Relaxed structures from a DFT study of N(CH3)3 adsorbed on Pt(111)

They can include metastable forms and reference structures, such as a clean host or a free molecule. Learned potentials proposed many of the starting structures, and made any amorphous part.

A slab (C3H9NPt76), relaxed in rev-vdW-DF2 with the first 38 atoms held:
89
Lattice="12.1874 0 0 -6.0937 10.5546 0 0 0 25" pbc="T T F"
Pt 0 0 6
Pt 4.811 0.555 6
Pt 9.622 1.111 6
Pt 2.245 1.667 6
Pt 7.056 2.222 6
Pt -0.321 2.777 6
Pt 4.49 3.333 6
Pt 9.301 3.889 6
Pt 1.924 4.444 6
Pt 6.735 5 6
Pt -0.641 5.555 6
Pt 4.169 6.111 6
Pt -3.207 6.666 6
Pt 1.604 7.222 6
Pt 6.414 7.777 6
Pt -0.962 8.333 6
Pt 3.849 8.888 6
Pt -3.528 9.444 6
Pt 1.283 9.999 6
Pt 3.207 0.37 8.283
Pt 8.018 0.926 8.283
Pt 0.641 1.481 8.283
Pt 5.452 2.037 8.283
Pt 10.263 2.592 8.283
Pt 2.886 3.148 8.283
Pt 7.697 3.703 8.283
Pt 0.321 4.259 8.283
Pt 5.132 4.814 8.283
Pt -2.245 5.37 8.283
Pt 2.566 5.925 8.283
Pt 7.377 6.481 8.283
Pt 0 7.036 8.283
Pt 4.811 7.592 8.283
Pt -2.566 8.147 8.283
Pt 2.245 8.703 8.283
Pt -5.132 9.258 8.283
Pt -0.321 9.814 8.283
Pt 4.49 10.369 8.283
Pt 6.417 0.741 10.533
Pt 11.227 1.293 10.536
Pt 8.665 2.405 10.541
Pt 6.098 3.512 10.534
Pt -1.276 4.072 10.534
Pt 3.531 4.63 10.537
Pt 8.343 5.182 10.54
Pt 0.962 5.736 10.534
Pt 5.775 6.291 10.543
Pt -1.602 6.849 10.543
Pt 3.209 7.404 10.542
Pt -4.169 7.961 10.535
Pt 0.644 8.516 10.542
Pt 5.458 9.068 10.534
Pt -1.92 9.625 10.536
Pt 2.89 10.181 10.542
Pt 1.616 0.202 10.582
Pt 3.831 1.848 10.588
Pt 1.3 2.943 10.588
Pt 4.844 0.544 12.819
Pt 9.62 1.118 12.841
Pt 7.066 2.228 12.836
Pt -0.344 2.79 12.819
Pt 4.517 3.364 12.817
Pt 9.303 3.899 12.837
Pt 1.934 4.483 12.82
Pt 6.75 5.008 12.837
Pt -0.633 5.562 12.836
Pt 4.182 6.126 12.842
Pt -3.199 6.664 12.837
Pt 1.611 7.235 12.838
Pt 6.422 7.783 12.836
Pt -0.949 8.331 12.841
Pt 3.851 8.894 12.836
Pt -3.509 9.42 12.817
Pt 1.296 10.003 12.837
Pt 6.077 10.547 12.817
Pt 2.251 1.674 13.022
N 2.247 1.665 15.238
H 0.686 0.234 15.404
H 4.266 1.03 15.408
H 0.367 2.64 15.405
H 4.031 2.804 15.409
H 1.786 3.731 15.408
H -3.754 10.105 15.401
C 1.715 0.379 15.762
C 3.625 1.848 15.766
C 1.398 2.767 15.765
H 1.729 0.407 16.867
H 3.59 1.843 16.87
H 1.416 2.739 16.869

A slab (C3H9NPt76), relaxed in rev-vdW-DF2 with the first 38 atoms held:
89
Lattice="12.1874 0 0 -6.0937 10.5546 0 0 0 25" pbc="T T F"
Pt 0 0 6
Pt 4.811 0.555 6
Pt 9.622 1.111 6
Pt 2.245 1.667 6
Pt 7.056 2.222 6
Pt -0.321 2.777 6
Pt 4.49 3.333 6
Pt 9.301 3.889 6
Pt 1.924 4.444 6
Pt 6.735 5 6
Pt -0.641 5.555 6
Pt 4.169 6.111 6
Pt -3.207 6.666 6
Pt 1.604 7.222 6
Pt 6.414 7.777 6
Pt -0.962 8.333 6
Pt 3.849 8.888 6
Pt -3.528 9.444 6
Pt 1.283 9.999 6
Pt 3.207 0.37 8.283
Pt 8.018 0.926 8.283
Pt 0.641 1.481 8.283
Pt 5.452 2.037 8.283
Pt 10.263 2.592 8.283
Pt 2.886 3.148 8.283
Pt 7.697 3.703 8.283
Pt 0.321 4.259 8.283
Pt 5.132 4.814 8.283
Pt -2.245 5.37 8.283
Pt 2.566 5.925 8.283
Pt 7.377 6.481 8.283
Pt 0 7.036 8.283
Pt 4.811 7.592 8.283
Pt -2.566 8.147 8.283
Pt 2.245 8.703 8.283
Pt -5.132 9.258 8.283
Pt -0.321 9.814 8.283
Pt 4.49 10.369 8.283
Pt 6.42 0.739 10.541
Pt 3.853 1.846 10.534
Pt 8.666 2.405 10.534
Pt 1.286 2.964 10.536
Pt 6.098 3.516 10.54
Pt -1.284 4.07 10.533
Pt 3.531 4.625 10.543
Pt 8.34 5.183 10.542
Pt 0.964 5.738 10.542
Pt 5.774 6.294 10.535
Pt -1.601 6.85 10.542
Pt 3.213 7.402 10.534
Pt -4.165 7.959 10.536
Pt 0.645 8.515 10.542
Pt -1.922 9.63 10.533
Pt 2.888 10.181 10.537
Pt 1.586 0.182 10.588
Pt 11.243 1.277 10.588
Pt 5.465 9.09 10.583
Pt 4.821 0.562 12.836
Pt 9.599 1.124 12.82
Pt 2.273 1.698 12.816
Pt 7.058 2.233 12.837
Pt -0.31 2.817 12.82
Pt 4.505 3.342 12.837
Pt 9.309 3.895 12.836
Pt 1.937 4.46 12.842
Pt 6.744 4.998 12.837
Pt -0.634 5.569 12.838
Pt 4.177 6.117 12.836
Pt -3.195 6.665 12.841
Pt 1.606 7.228 12.836
Pt 6.433 7.754 12.818
Pt -0.949 8.337 12.837
Pt 3.832 8.881 12.817
Pt -3.495 9.432 12.819
Pt 1.282 10.007 12.841
Pt 0.007 0.009 13.022
N 0.007 0.004 15.238
H 10.326 0.999 15.407
H 1.803 1.124 15.404
H -0.431 2.075 15.405
H 6.172 8.443 15.405
H 4.525 9.145 15.408
H -4.074 9.902 15.405
C 1.388 0.172 15.764
C 11.359 1.116 15.764
C 5.556 9.279 15.765
H 1.355 0.169 16.868
H 11.38 1.09 16.869
H 5.571 9.309 16.869
